Crystal record: CdAu4As2 (R-3m)

CdAu4As2 was derived from MgAg4As2 (R-3m; itself a constructed crystal) by replacing Mg by Cd, then replacing Ag by Au.

Method
We optimised the atoms and lattice with plane-wave PBEsol in VASP, keeping the symmetry. We then ran the hybrid HSE06 (VASP) on the result. For comparison we relaxed it with the machine-learned potential PET-OMAD-S and r2SCAN (VASP).

Computing times, on virtual CPUs of a shared Intel Xeon server
Method | k-points | One run
PBEsol (VASP) | 9×9×9 | 3.3 min on 1 CPU
r2SCAN (VASP) | 9×9×9 | 3.1 min on 4 CPUs
MGGAC (VASP) | 9×9×9 | 3.4 min on 2 CPUs
HSE06 (VASP) | 8×8×8 | 66 min on 16 CPUs
PET-OMAD-S | n/a | under 1 s on 1 CPU
One run is the wall time to compute the 7-atom cell from scratch, at fixed geometry with those k-points, plus any analysis of its bands, orbitals and charges, which differs between methods. HSE06 (VASP) takes its exact exchange from every second k-point along each axis.

A machine-learned potential finds that this structure, once disturbed, distorts and gains at least 91 meV per atom. HSE06 tends to make a metal's bands too wide and its moments too large, so a GGA is often nearer to measurement. The density of states is a broadened average over interpolated bands, and can be 20% or more from the value at the Fermi level itself.

Properties
Property | PBEsol | HSE06 | PET-OMAD-S | r2SCAN
Formation energy (eV/atom) | 0.127 | n/a | 0.147 | 0.146
Volume per atom (Å³) | 18.35 | n/a | 18.22 | 19.50
Density of states at E_F (states/eV per atom) | 0.28 | 0.17 | n/a | 0.26

It has no band gap in PBEsol. It has none in HSE06 either.

Stability
At 0 K, PET-OMAD-S finds almost no stiffness against one strain. In PBEsol it is unstable against its elements.

Structure
The crystal is trigonal (R-3m). Its primitive cell in POSCAR format:
CdAu4As2
1.0
2.3196 4.0177 0
-2.3196 4.0177 0
0 -2.6785 6.8911
Cd As Au
1 2 4
Direct
0 0 0
0.2657 0.2657 0.7971
0.7343 0.7343 0.2029
0.1393 0.1393 0.4179
0.8607 0.8607 0.5821
0.4151 0.4151 0.2453
0.5849 0.5849 0.7547